Relaxed point defects in ZnSnIn2N4 (I-42m)

Each is one defect in a periodic cell, named by the atoms that it adds and removes. Nearby atoms may have rearranged, and its site needn't be the most stable one. Unless it was free, the lattice is the bulk crystal's, which may come from another functional.

One interstitial N atom (In16N33Sn8Zn8, charge -3), loosely relaxed in r2SCAN:
65
Lattice="-9.7498 0 0 0 -9.7498 0 -4.8749 -4.8749 9.7858" pbc="T T T"
Zn -4.875 -9.752 0.021
Sn -2.436 -7.316 0.019
Zn -9.746 -4.88 0.019
Sn -7.314 -2.439 0.019
Sn -2.434 -2.437 0.233
N -3.91 -3.893 0.883
N -0.976 -0.963 0.896
N -6.137 -6.141 1.149
N -3.638 -8.558 1.178
N -8.482 -8.484 1.15
N -1.236 -6.07 1.174
N -8.557 -3.64 1.176
N -6.071 -1.237 1.176
In -2.401 -9.912 2.433
In -7.318 -9.767 2.436
In -9.763 -7.319 2.434
In -4.859 -7.31 2.438
In -7.305 -4.862 2.434
In -2.474 -4.721 2.431
In -4.715 -2.474 2.43
N -2.427 -2.456 2.378
In -9.906 -2.402 2.434
N -8.545 -10.98 3.736
N -10.978 -8.548 3.732
N -6.168 -8.459 3.718
N -8.455 -6.17 3.717
N -3.647 -6.081 3.735
N -6.077 -3.647 3.731
N -3.829 -10.798 3.902
N -10.796 -3.833 3.909
Zn -2.435 -2.445 4.713
Sn -9.73 -9.732 4.897
Zn -7.311 -7.315 4.938
Zn -2.434 -7.315 4.882
Sn -4.892 -4.894 4.895
Zn -7.31 -2.438 4.881
Sn -5.006 -9.621 4.966
Sn -9.615 -5.011 4.965
N -10.977 -10.977 6.002
N -3.649 -3.65 6.004
N -6.197 -10.908 6.091
N -8.528 -8.526 6.102
N -3.717 -8.426 6.087
N -10.902 -6.196 6.089
N -6.099 -6.097 6.099
N -8.429 -3.721 6.084
In -9.746 -12.242 7.242
In -4.877 -12.138 7.246
In -12.239 -9.747 7.243
In -12.134 -4.881 7.244
In -7.35 -9.729 7.462
In -9.727 -7.353 7.465
In -4.896 -7.274 7.457
In -7.272 -4.896 7.459
N -10.953 -13.421 8.592
N -6.049 -13.306 8.586
N -8.571 -11.077 8.582
N -13.416 -10.958 8.592
N -11.073 -8.575 8.584
N -13.302 -6.052 8.584
N -6.107 -8.515 8.718
N -8.512 -6.108 8.716
Zn -14.469 -14.475 9.648
Zn -9.898 -9.908 9.645
Sn -12.184 -12.189 9.733

One interstitial N atom (In16N33Sn8Zn8, charge +2, atomic moments summing to 0.7 μB), loosely relaxed in r2SCAN:
65
Lattice="-9.7498 0 0 0 -9.7498 0 -4.8749 -4.8749 9.7858" pbc="T T T"
Sn -7.307 -7.27 0.001
Zn -4.887 -4.846 0.01
N -8.52 -8.523 1.141
N -8.483 -3.58 1.132
N -3.695 -3.591 1.147
N -6.089 -1.168 1.145
N -3.717 -8.571 1.188
N -1.26 -6.542 1.2
N -6.087 -6.058 1.156
N -1.11 -5.349 1.155
N -1.213 -1.185 1.154
In -7.304 -4.836 2.429
In -9.727 -2.396 2.428
In -2.433 -9.751 2.464
In -7.285 -9.743 2.453
In -4.887 -7.278 2.456
In -4.923 -2.356 2.463
In -9.554 -7.5 2.667
In -2.664 -4.552 2.702
N -8.515 -10.951 3.741
N -6.096 -8.5 3.742
N -6.111 -3.613 3.734
N -3.66 -10.946 3.757
N -10.984 -8.547 3.79
N -3.663 -6.061 3.759
N -8.506 -6.049 3.752
N -10.946 -3.559 3.783
Zn -7.311 -12.155 4.901
Zn -2.465 -12.11 4.943
Sn -9.736 -9.773 4.928
Sn -4.875 -9.714 4.908
Zn -12.177 -7.28 4.906
Zn -7.287 -7.311 4.912
Sn -9.752 -4.846 4.901
Sn -4.918 -4.828 4.913
N -8.523 -8.514 6.045
N -3.648 -8.487 6.044
N -10.971 -6.065 6.042
N -6.107 -6.08 6.025
N -8.532 -3.619 6.043
N -3.666 -3.618 6.044
N -10.99 -10.948 6.062
N -6.098 -10.944 6.052
In -9.794 -12.18 7.31
In -4.88 -12.155 7.337
In -12.167 -9.699 7.322
In -7.302 -9.73 7.335
In -9.742 -7.292 7.321
In -4.853 -7.243 7.299
In -7.335 -4.899 7.284
In -12.188 -4.84 7.323
N -10.976 -13.381 8.637
N -6.085 -13.442 8.596
N -13.413 -10.918 8.625
N -8.557 -10.941 8.624
N -10.943 -8.509 8.628
N -6.086 -8.465 8.587
N -8.543 -6.061 8.626
N -13.403 -6.048 8.618
Zn -14.376 -9.433 9.523
Sn -7.535 -12.416 9.597
Sn -12.142 -7.246 9.749
Zn -14.613 -14.621 9.781
Sn -7.307 -7.266 9.779
Zn -9.795 -4.885 9.763

One interstitial N atom (In16N33Sn8Zn8, charge -2, atomic moments summing to 0.8 μB), relaxed in r2SCAN:
65
Lattice="-9.7498 0 0 0 -9.7498 0 -4.8749 -4.8749 9.7858" pbc="T T T"
Zn -4.878 -9.748 0.018
Sn -2.436 -7.313 0.024
Zn -9.744 -4.882 0.017
Sn -7.311 -2.44 0.024
Sn -2.437 -2.441 0.114
N -3.907 -3.895 0.946
N -0.982 -0.97 0.944
N -3.648 -8.551 1.175
N -8.485 -8.487 1.167
N -6.14 -6.142 1.168
N -1.227 -6.073 1.175
N -8.552 -3.649 1.174
N -6.074 -1.228 1.175
N -2.426 -2.45 2.164
In -2.413 -9.874 2.422
In -9.762 -7.317 2.448
In -7.307 -4.862 2.449
In -2.461 -4.755 2.426
In -4.751 -2.462 2.423
In -9.87 -2.414 2.424
In -7.315 -9.765 2.45
In -4.86 -7.31 2.451
N -8.545 -10.984 3.738
N -10.982 -8.549 3.735
N -6.142 -8.483 3.735
N -8.481 -6.144 3.734
N -3.642 -6.08 3.739
N -6.077 -3.644 3.736
N -3.766 -10.859 3.88
N -10.856 -3.769 3.886
Zn -2.435 -2.44 4.803
Sn -9.739 -9.74 4.895
Zn -7.312 -7.314 4.925
Zn -2.434 -7.314 4.883
Sn -4.885 -4.887 4.896
Zn -7.311 -2.44 4.884
Sn -4.961 -9.664 4.952
Sn -9.659 -4.966 4.952
N -10.97 -10.971 6.031
N -3.654 -3.655 6.032
N -6.17 -10.93 6.079
N -8.53 -8.529 6.086
N -3.694 -8.454 6.079
N -10.923 -6.169 6.079
N -6.096 -6.095 6.086
N -8.455 -3.701 6.079
In -9.742 -12.229 7.276
In -4.879 -12.15 7.277
In -12.224 -9.745 7.277
In -12.146 -4.883 7.276
In -7.343 -9.741 7.42
In -9.74 -7.347 7.424
In -4.884 -7.282 7.42
In -7.278 -4.886 7.425
N -10.957 -13.418 8.607
N -6.058 -13.335 8.609
N -13.414 -10.961 8.606
N -8.562 -11.044 8.604
N -11.04 -8.568 8.609
N -13.331 -6.064 8.604
N -6.096 -8.53 8.682
N -8.528 -6.098 8.682
Zn -14.466 -14.472 9.679
Zn -9.904 -9.912 9.68
Sn -12.186 -12.19 9.753

One interstitial Zn atom (In16N32Sn8Zn9, charge +2), relaxed in r2SCAN:
65
Lattice="-9.7498 0 0 0 -9.7498 0 -4.8749 -4.8749 9.7858" pbc="T T T"
Zn -5.034 -4.873 0.001
Zn -4.939 -0.001 0
N -1.307 -6.112 1.14
N -3.57 -3.639 1.136
N -3.704 -8.605 1.188
N -8.533 -8.516 1.16
N -6.101 -6.097 1.164
N -8.525 -3.653 1.162
N -6.092 -1.235 1.159
N -1.17 -1.143 1.188
In -7.312 -9.752 2.446
In -2.436 -9.75 2.505
In -9.745 -7.305 2.453
In -4.882 -7.315 2.452
In -7.313 -4.876 2.462
In -9.743 -2.437 2.451
In -4.876 -2.444 2.453
In -2.438 -4.876 2.67
N -8.527 -10.967 3.734
N -3.634 -11.009 3.742
N -10.987 -8.494 3.739
N -6.096 -8.537 3.733
N -8.536 -6.088 3.735
N -6.087 -3.665 3.731
N -3.688 -6.131 3.789
N -10.935 -3.622 3.785
Zn -12.184 -12.186 4.928
Sn -4.85 -9.755 4.859
Sn -9.771 -9.747 4.859
Zn -12.185 -7.316 4.928
Zn -7.311 -7.311 4.855
Sn -9.727 -4.871 4.92
Sn -4.896 -4.879 4.919
Zn -7.309 -2.442 4.854
N -10.961 -10.959 6.049
N -6.058 -11.003 5.995
N -8.567 -8.495 5.994
N -3.663 -8.539 6.048
N -10.97 -6.087 6.049
N -6.112 -6.129 6.042
N -3.654 -3.661 6.048
N -8.513 -3.618 6.043
In -7.311 -9.75 7.109
In -9.752 -12.18 7.33
In -4.866 -12.191 7.329
In -12.186 -9.749 7.319
In -9.757 -7.311 7.329
In -4.871 -7.32 7.327
In -12.186 -4.874 7.337
In -7.311 -4.874 7.278
N -6.04 -13.484 8.597
N -10.963 -13.392 8.625
N -13.398 -10.973 8.616
N -8.441 -10.987 8.644
N -10.974 -8.527 8.619
N -6.18 -8.512 8.643
N -13.409 -6.109 8.622
N -8.583 -6.016 8.592
Sn -7.31 -12.425 9.784
Sn -12.187 -12.194 9.783
Zn -14.461 -9.749 9.777
Zn -7.309 -9.748 9.782
Sn -12.187 -7.308 9.782
Sn -7.312 -7.072 9.782
Zn -14.556 -4.876 9.784

One interstitial Sn atom (In16N32Sn9Zn8, charge +4), loosely relaxed in r2SCAN:
65
Lattice="-9.7498 0 0 0 -9.7498 0 -4.8749 -4.8749 9.7858" pbc="T T T"
Zn -4.903 -9.742 0.011
Zn -0.136 -9.738 0.014
Zn -7.051 -4.861 0.025
Sn -0.172 -4.862 0.01
Sn -2.528 -2.359 0.03
Sn -7.386 -7.559 0.061
N -8.518 -3.694 1.102
N -8.679 -8.601 1.216
N -3.723 -8.533 1.177
N -6.259 -6.166 1.213
N -1.315 -6.095 1.188
N -3.695 -3.615 1.188
N -1.261 -1.227 1.177
N -6.148 -1.148 1.189
In -2.505 -9.762 2.474
In -7.386 -9.744 2.526
In -9.831 -7.347 2.521
In -4.911 -7.326 2.49
In -2.532 -4.831 2.528
In -9.81 -2.409 2.499
In -4.965 -2.421 2.464
In -7.376 -4.926 2.713
N -3.731 -10.973 3.739
N -11.017 -3.643 3.743
N -8.571 -10.997 3.771
N -11.065 -8.539 3.765
N -6.182 -8.491 3.751
N -8.66 -6.129 3.816
N -3.727 -6.077 3.751
N -6.152 -3.619 3.781
Zn -7.38 -12.186 4.942
Sn -9.808 -9.755 4.882
Sn -4.965 -9.746 4.859
Zn -7.384 -7.315 4.926
Zn -2.509 -7.291 4.876
Sn -9.847 -4.858 4.946
Sn -4.93 -4.855 4.92
Zn -2.506 -2.423 4.863
N -11.028 -10.987 6.025
N -8.608 -8.529 6.049
N -3.784 -8.476 5.998
N -6.193 -6.062 6.037
N -3.701 -3.614 6.035
N -6.139 -10.961 6.059
N -11.063 -6.114 6.056
N -8.61 -3.634 6.067
In -12.247 -9.683 7.102
In -9.841 -12.184 7.343
In -4.936 -12.2 7.303
In -7.406 -9.771 7.267
In -9.784 -7.278 7.309
In -4.958 -7.256 7.282
In -12.261 -4.86 7.282
In -7.378 -4.84 7.334
N -11.018 -13.46 8.622
N -6.135 -13.375 8.634
N -8.569 -10.984 8.612
N -11.117 -8.451 8.605
N -6.193 -8.507 8.616
N -8.6 -6.072 8.627
N -13.559 -6.001 8.59
N -13.401 -10.916 8.707
Sn -12.26 -7.043 9.74
Sn -7.407 -12.241 9.775
Zn -9.482 -9.715 9.768

One interstitial Sn atom (In16N32Sn9Zn8, charge +2), loosely relaxed in r2SCAN:
65
Lattice="-9.7498 0 0 0 -9.7498 0 -4.8749 -4.8749 9.7858" pbc="T T T"
Sn -2.409 -7.339 0.033
Sn -7.305 -2.442 0.027
Zn -9.734 -0.013 0.002
N -8.555 -8.576 1.143
N -3.624 -8.603 1.143
N -1.146 -6.123 1.143
N -8.586 -3.65 1.131
N -6.098 -1.162 1.132
N -1.17 -1.192 1.143
N -6.332 -6.356 1.461
N -3.395 -3.417 1.453
Sn -4.917 -4.832 1.799
In -2.358 -9.768 2.456
In -7.36 -9.75 2.451
In -4.889 -7.647 2.525
In -9.73 -7.389 2.456
In -7.664 -4.921 2.523
In -2.104 -4.856 2.522
In -9.747 -2.386 2.452
In -4.826 -2.086 2.52
N -3.858 -5.891 3.37
N -5.985 -3.763 3.47
N -8.508 -10.989 3.757
N -10.942 -8.555 3.768
N -10.863 -3.597 3.849
N -3.562 -10.883 3.857
N -6.15 -8.638 3.85
N -8.617 -6.186 3.859
Zn -12.159 -12.191 4.937
Sn -9.719 -9.779 4.927
Zn -7.305 -7.338 4.934
Sn -4.875 -4.87 4.921
Zn -7.316 -2.429 4.877
Sn -4.864 -9.764 4.991
Zn -12.054 -7.447 5
Sn -9.736 -4.882 4.99
N -6.07 -11.064 6.039
N -6.077 -6.107 6.035
N -8.434 -3.675 6.037
N -3.639 -3.669 6.038
N -10.945 -10.978 6.083
N -8.518 -8.552 6.082
N -3.659 -8.475 6.053
N -11.024 -6.089 6.051
In -9.728 -12.261 7.288
In -12.236 -9.775 7.292
In -7.235 -9.769 7.287
In -9.721 -7.26 7.29
In -4.866 -12.234 7.366
In -4.859 -7.289 7.37
In -12.206 -4.889 7.372
In -7.263 -4.88 7.363
N -11.021 -8.475 8.526
N -10.943 -13.416 8.62
N -13.397 -10.979 8.625
N -8.455 -11.042 8.555
N -6.081 -8.553 8.619
N -8.518 -6.098 8.622
N -6.074 -13.424 8.663
N -13.394 -6.104 8.666
Zn -9.737 -9.754 9.043
Zn -4.868 -9.764 9.738
Zn -9.734 -4.881 9.738
Sn -12.223 -12.252 9.764
Sn -7.244 -7.271 9.762

One interstitial Sn atom (In16N32Sn9Zn8, charge +3, atomic moments summing to 0.7 μB), loosely relaxed in r2SCAN:
65
Lattice="-9.7498 0 0 0 -9.7498 0 -4.8749 -4.8749 9.7858" pbc="T T T"
Sn -2.403 -7.343 0.037
Sn -7.315 -2.432 0.032
Zn -9.734 -0.013 0.007
N -8.545 -8.562 1.145
N -3.624 -8.604 1.143
N -1.144 -6.123 1.144
N -8.588 -3.647 1.131
N -6.1 -1.159 1.132
N -1.185 -1.202 1.144
N -6.311 -6.324 1.438
N -3.425 -3.437 1.434
Sn -4.909 -4.839 1.805
In -2.359 -9.767 2.46
In -7.361 -9.748 2.453
In -4.883 -7.653 2.526
In -9.732 -7.387 2.461
In -7.67 -4.913 2.527
In -2.097 -4.862 2.525
In -9.748 -2.386 2.453
In -4.836 -2.08 2.526
N -3.853 -5.895 3.363
N -5.974 -3.775 3.447
N -8.51 -10.987 3.753
N -10.938 -8.56 3.769
N -6.148 -8.632 3.847
N -10.867 -3.598 3.846
N -3.562 -10.887 3.857
N -8.612 -6.186 3.858
Zn -12.158 -12.189 4.941
Zn -7.331 -12.164 4.887
Sn -9.717 -9.781 4.931
Zn -7.306 -7.34 4.94
Sn -4.872 -4.874 4.916
Sn -4.861 -9.761 4.99
Zn -12.035 -7.464 5.019
Sn -9.737 -4.885 4.989
N -6.068 -11.061 6.036
N -6.076 -6.104 6.031
N -8.436 -3.677 6.035
N -3.643 -3.671 6.033
N -10.944 -10.978 6.09
N -8.519 -8.554 6.089
N -3.658 -8.477 6.06
N -11.021 -6.09 6.058
In -9.727 -12.268 7.289
In -12.237 -9.777 7.299
In -7.229 -9.77 7.289
In -9.719 -7.259 7.297
In -4.867 -12.237 7.365
In -4.86 -7.286 7.371
In -12.211 -4.887 7.371
In -7.26 -4.879 7.363
N -11.021 -8.475 8.548
N -10.945 -13.416 8.62
N -13.402 -10.977 8.623
N -8.452 -11.045 8.562
N -6.081 -8.552 8.62
N -8.519 -6.094 8.621
N -6.072 -13.425 8.666
N -13.398 -6.099 8.666
Zn -9.736 -9.758 9.001
Zn -4.867 -9.763 9.738
Zn -9.734 -4.882 9.738
Sn -12.222 -12.246 9.754
Sn -7.251 -7.273 9.752

One interstitial In atom (In17N32Sn8Zn8, charge +3), loosely relaxed in r2SCAN:
65
Lattice="-9.7498 0 0 0 -9.7498 0 -4.8749 -4.8749 9.7858" pbc="T T T"
Zn -4.899 -9.742 0.012
Zn -0.131 -9.738 0.014
Sn -7.372 -7.552 0.038
Sn -2.533 -7.357 0.007
Zn -7.167 -4.861 0.012
Zn -4.677 -4.854 0.001
In -0.2 -4.864 0.008
Sn -2.533 -2.371 0.014
N -8.472 -3.643 1.141
N -8.66 -8.596 1.209
N -3.737 -8.538 1.179
N -6.239 -6.14 1.188
N -1.352 -6.133 1.223
N -3.706 -3.62 1.184
N -1.272 -1.226 1.173
N -6.128 -1.136 1.196
In -2.507 -9.758 2.471
In -7.379 -9.741 2.524
In -9.832 -7.337 2.502
In -4.919 -7.318 2.487
In -2.533 -4.848 2.512
In -9.804 -2.418 2.479
In -4.954 -2.419 2.468
In -7.368 -4.898 2.697
N -3.728 -10.966 3.75
N -11.02 -3.646 3.733
N -8.57 -10.997 3.763
N -11.057 -8.541 3.76
N -6.18 -8.49 3.758
N -8.645 -6.124 3.801
N -3.736 -6.077 3.758
N -6.139 -3.612 3.793
Zn -7.377 -12.181 4.943
Sn -9.802 -9.756 4.872
Sn -4.965 -9.743 4.873
Zn -7.383 -7.309 4.93
Zn -2.508 -7.295 4.87
Sn -9.841 -4.86 4.93
Sn -4.928 -4.854 4.928
Zn -2.502 -2.429 4.863
N -11.012 -10.995 6.013
N -8.613 -8.529 6.043
N -3.772 -8.479 6.007
N -11.057 -6.113 6.045
N -6.186 -6.062 6.043
N -3.7 -3.613 6.043
N -6.143 -10.957 6.071
N -8.606 -3.64 6.06
In -12.241 -9.709 7.106
In -9.83 -12.187 7.343
In -4.929 -12.189 7.326
In -7.407 -9.755 7.291
In -9.793 -7.287 7.312
In -4.959 -7.265 7.302
In -12.254 -4.863 7.283
In -7.38 -4.847 7.338
N -10.999 -13.474 8.615
N -6.145 -13.378 8.638
N -8.58 -10.98 8.623
N -11.11 -8.465 8.62
N -6.228 -8.467 8.583
N -8.615 -6.068 8.626
N -13.54 -6.004 8.598
N -13.348 -10.962 8.666
Sn -12.249 -7.049 9.766

N in place of one Zn atom (In16N33Sn8Zn7, charge +1), loosely relaxed in r2SCAN:
64
Lattice="-9.7498 0 0 0 -9.7498 0 -4.8749 -4.8749 9.7858" pbc="T T T"
Zn -4.91 -9.75 0.009
Sn -7.306 -7.303 0.013
Zn -9.75 -4.908 0.012
N -0.35 -0.323 0.299
N -1.054 -1.002 0.905
N -6.058 -6.055 1.144
N -3.681 -8.53 1.153
N -1.236 -6.081 1.164
N -8.532 -3.674 1.152
N -3.652 -3.644 1.199
N -6.089 -1.229 1.163
N -8.394 -8.382 1.315
In -7.291 -9.734 2.438
In -9.741 -7.283 2.445
In -4.915 -7.284 2.464
In -7.287 -4.916 2.462
In -2.436 -4.892 2.467
In -4.9 -2.434 2.466
In -2.599 -9.553 2.629
In -9.548 -2.592 2.628
N -3.644 -10.993 3.746
N -10.986 -3.64 3.745
N -8.496 -10.944 3.766
N -10.949 -8.5 3.761
N -6.072 -8.536 3.763
N -8.537 -6.072 3.769
N -3.657 -6.094 3.753
N -6.099 -3.658 3.751
Zn -12.183 -12.184 4.925
Sn -9.752 -9.751 4.907
Sn -4.885 -9.76 4.922
Zn -7.312 -7.314 4.879
Zn -2.456 -7.282 4.928
Sn -9.758 -4.882 4.926
Sn -4.871 -4.869 4.917
Zn -7.282 -2.456 4.929
N -3.641 -8.55 6.034
N -8.529 -8.523 6.042
N -6.107 -6.104 6.042
N -8.552 -3.633 6.04
N -10.973 -10.968 6.051
N -6.076 -10.996 6.053
N -11.002 -6.071 6.05
N -3.647 -3.642 6.055
In -7.331 -9.807 7.293
In -9.814 -7.33 7.289
In -4.868 -7.318 7.311
In -7.319 -4.87 7.312
In -9.757 -12.186 7.353
In -4.864 -12.219 7.388
In -12.188 -9.754 7.353
In -12.22 -4.863 7.386
N -6.23 -13.322 8.544
N -13.313 -6.237 8.531
N -10.96 -13.406 8.649
N -13.408 -10.956 8.646
N -8.557 -10.935 8.641
N -10.933 -8.558 8.643
N -6.083 -8.571 8.614
N -8.578 -6.082 8.606
Sn -7.503 -7.496 9.584
Sn -7.33 -12.166 9.783
Zn -9.771 -9.774 9.767
Sn -12.166 -7.329 9.779

N in place of one Zn atom (In16N33Sn8Zn7, charge +3), loosely relaxed in r2SCAN:
64
Lattice="-9.7498 0 0 0 -9.7498 0 -4.8749 -4.8749 9.7858" pbc="T T T"
Zn -4.856 -4.856 0.04
Zn -0.013 -4.913 0.008
Zn -4.912 -0.013 0.004
Sn -2.435 -7.371 0.105
Sn -7.302 -7.301 0.077
Sn -7.369 -2.433 0.111
N -0.997 -0.997 0.738
N -3.606 -3.6 1.15
N -3.694 -8.575 1.171
N -1.205 -6.126 1.163
N -6.034 -6.031 1.159
N -8.577 -3.694 1.174
N -6.125 -1.198 1.165
N -8.42 -8.417 1.304
In -2.422 -4.869 2.439
In -4.873 -2.418 2.442
In -7.307 -9.708 2.491
In -2.409 -9.676 2.452
In -9.709 -7.305 2.491
In -4.899 -7.307 2.482
In -7.309 -4.901 2.484
In -9.676 -2.407 2.451
N -3.594 -10.964 3.699
N -3.63 -6.091 3.727
N -10.97 -3.593 3.694
N -6.093 -3.631 3.726
N -8.521 -10.958 3.767
N -10.963 -8.521 3.763
N -6.059 -8.537 3.815
N -8.545 -6.059 3.818
Sn -4.863 -4.861 4.849
Zn -12.164 -12.163 4.879
Sn -9.763 -9.761 4.924
Sn -4.831 -9.779 4.916
Zn -7.341 -7.34 4.888
Zn -2.444 -7.292 4.897
Sn -9.784 -4.825 4.914
Zn -7.291 -2.441 4.894
N -6.086 -6.083 6.011
N -3.655 -3.645 6.012
N -10.983 -10.975 6.089
N -6.053 -11.033 6.093
N -8.544 -8.535 6.087
N -3.622 -8.516 6.083
N -11.044 -6.044 6.091
N -8.525 -3.615 6.079
In -7.376 -4.957 7.248
In -7.317 -9.806 7.323
In -4.964 -7.372 7.252
In -9.813 -7.309 7.32
In -9.77 -12.195 7.381
In -4.791 -12.23 7.364
In -12.199 -9.767 7.385
In -12.233 -4.78 7.361
N -6.079 -8.565 8.615
N -8.568 -6.075 8.608
N -10.996 -13.422 8.672
N -13.424 -10.994 8.673
N -8.469 -11.041 8.663
N -11.042 -8.463 8.664
N -5.829 -13.908 8.861
N -13.903 -5.818 8.863
N -5.245 -5.248 9.448
Sn -7.346 -7.339 9.667

N in place of one Zn atom (In16N33Sn8Zn7, charge -1), loosely relaxed in r2SCAN:
64
Lattice="-9.7498 0 0 0 -9.7498 0 -4.8749 -4.8749 9.7858" pbc="T T T"
Zn -4.853 -9.714 0.016
Zn -4.912 -4.858 0.009
Sn -2.496 -2.462 0.031
Sn -7.186 -2.494 0.104
Sn -7.405 -7.269 0.169
N -8.902 -9.649 0.721
N -1.211 -6.063 1.143
N -3.675 -8.472 1.161
N -6.076 -5.993 1.181
N -3.71 -3.725 1.164
N -8.52 -3.636 1.191
N -5.958 -1.254 1.2
N -1.477 -1.432 1.384
In -9.644 -7.345 2.267
In -7.276 -9.819 2.393
In -2.439 -9.696 2.433
In -4.894 -7.258 2.439
In -2.43 -4.873 2.456
In -7.298 -4.843 2.508
In -4.767 -2.45 2.527
In -9.781 -2.43 2.467
N -8.519 -10.955 3.735
N -10.896 -8.463 3.667
N -6.137 -8.499 3.694
N -8.54 -6.1 3.726
N -3.641 -10.898 3.805
N -3.654 -6.087 3.766
N -10.99 -3.67 3.775
N -6.08 -3.616 3.799
Zn -7.325 -12.168 4.934
Zn -12.169 -12.148 4.888
Sn -9.734 -9.709 4.867
Sn -4.899 -9.691 4.892
Zn -12.159 -7.289 4.869
Zn -7.331 -7.292 4.876
Sn -9.762 -4.888 4.885
Sn -4.861 -4.859 4.931
N -10.954 -10.929 6.03
N -6.106 -10.906 6.033
N -8.525 -8.497 6.043
N -3.645 -8.474 6.047
N -8.59 -3.649 6.047
N -10.981 -6.09 6.069
N -6.102 -6.077 6.07
N -3.648 -3.62 6.076
In -12.19 -9.745 7.327
In -7.327 -9.741 7.344
In -9.741 -7.3 7.343
In -4.893 -7.3 7.346
In -12.119 -4.785 7.326
In -9.771 -12.154 7.371
In -4.883 -12.133 7.353
In -7.324 -4.84 7.367
N -6.324 -13.138 8.436
N -13.393 -10.929 8.641
N -8.612 -10.871 8.635
N -10.97 -8.526 8.606
N -6.096 -8.506 8.64
N -8.548 -6.081 8.639
N -11.012 -13.351 8.72
N -13.277 -6.132 8.677
N -14.108 -5.218 9.419
Sn -7.366 -12.104 9.769
Zn -14.614 -9.718 9.777

N in place of one Zn atom (In16N33Sn8Zn7, charge +2, atomic moments summing to 0.8 μB), loosely relaxed in r2SCAN:
64
Lattice="-9.7498 0 0 0 -9.7498 0 -4.8749 -4.8749 9.7858" pbc="T T T"
Zn -4.854 -4.859 0.033
Zn -0.017 -4.903 0.003
Zn -4.903 -0.015 0.003
Sn -2.393 -7.393 0.091
Sn -7.306 -7.306 0.084
Sn -7.385 -2.393 0.088
N -1.031 -1.022 0.754
N -3.614 -3.609 1.139
N -3.676 -8.575 1.167
N -1.2 -6.121 1.169
N -6.04 -6.04 1.169
N -8.575 -3.673 1.162
N -6.12 -1.193 1.171
N -8.439 -8.442 1.295
In -2.379 -9.702 2.423
In -2.42 -4.866 2.432
In -9.697 -2.38 2.423
In -4.867 -2.42 2.434
In -7.301 -9.706 2.501
In -9.709 -7.305 2.495
In -4.881 -7.316 2.478
In -7.319 -4.883 2.474
N -3.587 -10.966 3.693
N -3.63 -6.085 3.725
N -10.968 -3.586 3.689
N -6.089 -3.631 3.721
N -8.525 -10.961 3.767
N -10.968 -8.523 3.765
N -6.053 -8.538 3.816
N -8.549 -6.056 3.81
Zn -12.169 -12.171 4.896
Sn -9.767 -9.762 4.926
Sn -4.821 -9.785 4.917
Zn -7.34 -7.331 4.901
Zn -2.447 -7.295 4.899
Sn -4.869 -4.866 4.857
Sn -9.787 -4.822 4.916
Zn -7.298 -2.447 4.894
N -6.104 -6.082 6.003
N -3.656 -3.651 6.023
N -10.984 -10.973 6.098
N -6.044 -11.049 6.091
N -8.545 -8.543 6.086
N -3.632 -8.515 6.086
N -11.053 -6.041 6.094
N -8.527 -3.621 6.076
In -7.315 -9.821 7.322
In -4.97 -7.354 7.269
In -9.805 -7.3 7.319
In -7.341 -4.923 7.282
In -4.798 -12.252 7.397
In -9.773 -12.207 7.386
In -12.203 -9.756 7.392
In -12.266 -4.806 7.399
N -6.095 -8.583 8.604
N -8.567 -6.075 8.6
N -10.999 -13.422 8.676
N -8.463 -11.061 8.666
N -13.415 -10.989 8.676
N -11.039 -8.455 8.668
N -5.842 -13.835 8.85
N -13.899 -5.866 8.796
N -5.217 -5.21 9.48
Sn -7.338 -7.335 9.665

N in place of one Sn atom (In16N33Sn7Zn8, charge +1), loosely relaxed in r2SCAN:
64
Lattice="-9.7498 0 0 0 -9.7498 0 -4.8749 -4.8749 9.7858" pbc="T T T"
Zn -4.912 -9.701 0.024
Zn -9.718 -4.896 0.034
Sn -7.328 -2.427 0.006
N -8.544 -8.525 1.123
N -1.222 -1.213 1.148
N -3.649 -8.514 1.194
N -1.184 -6.178 1.219
N -6.092 -6.087 1.174
N -3.675 -3.67 1.172
N -8.527 -3.625 1.222
N -6.2 -1.165 1.236
In -2.477 -9.804 2.423
In -2.448 -4.919 2.43
In -9.828 -2.458 2.45
In -4.92 -2.438 2.424
In -9.73 -7.44 2.545
In -4.903 -7.322 2.473
In -7.324 -4.903 2.475
In -7.457 -9.695 2.554
N -3.681 -10.983 3.731
N -10.991 -3.68 3.747
N -6.135 -8.538 3.757
N -3.621 -6.15 3.765
N -8.543 -6.135 3.752
N -6.09 -3.67 3.756
N -9.084 -10.65 3.941
N -10.792 -8.951 3.977
N -10.158 -10.064 4.529
Zn -2.496 -2.482 4.783
Sn -4.918 -9.769 4.888
Sn -9.77 -4.924 4.893
Sn -4.82 -4.875 4.918
Zn -12.208 -7.348 5.008
Zn -7.306 -7.299 4.977
Zn -7.191 -2.595 5.078
N -10.749 -10.679 5.626
N -3.71 -8.544 6.04
N -8.545 -3.697 6.036
N -6.108 -10.992 6.06
N -8.404 -8.397 6.126
N -10.987 -6.126 6.054
N -6.052 -6.045 6.077
N -3.601 -3.606 6.052
In -9.693 -12.08 7.195
In -12.116 -9.676 7.235
In -7.34 -9.694 7.307
In -9.695 -7.346 7.321
In -12.16 -4.867 7.35
In -4.853 -12.173 7.363
In -4.906 -7.325 7.373
In -7.333 -4.909 7.383
N -10.924 -13.315 8.55
N -6.093 -13.4 8.624
N -8.539 -10.952 8.614
N -13.33 -10.917 8.57
N -10.97 -8.528 8.636
N -13.404 -6.081 8.623
N -6.058 -8.567 8.703
N -8.581 -6.056 8.711
Sn -12.165 -12.164 9.769
Sn -7.32 -12.187 9.776
Zn -9.762 -9.757 9.781
Sn -7.333 -7.331 9.779
Zn -4.879 -4.873 9.764
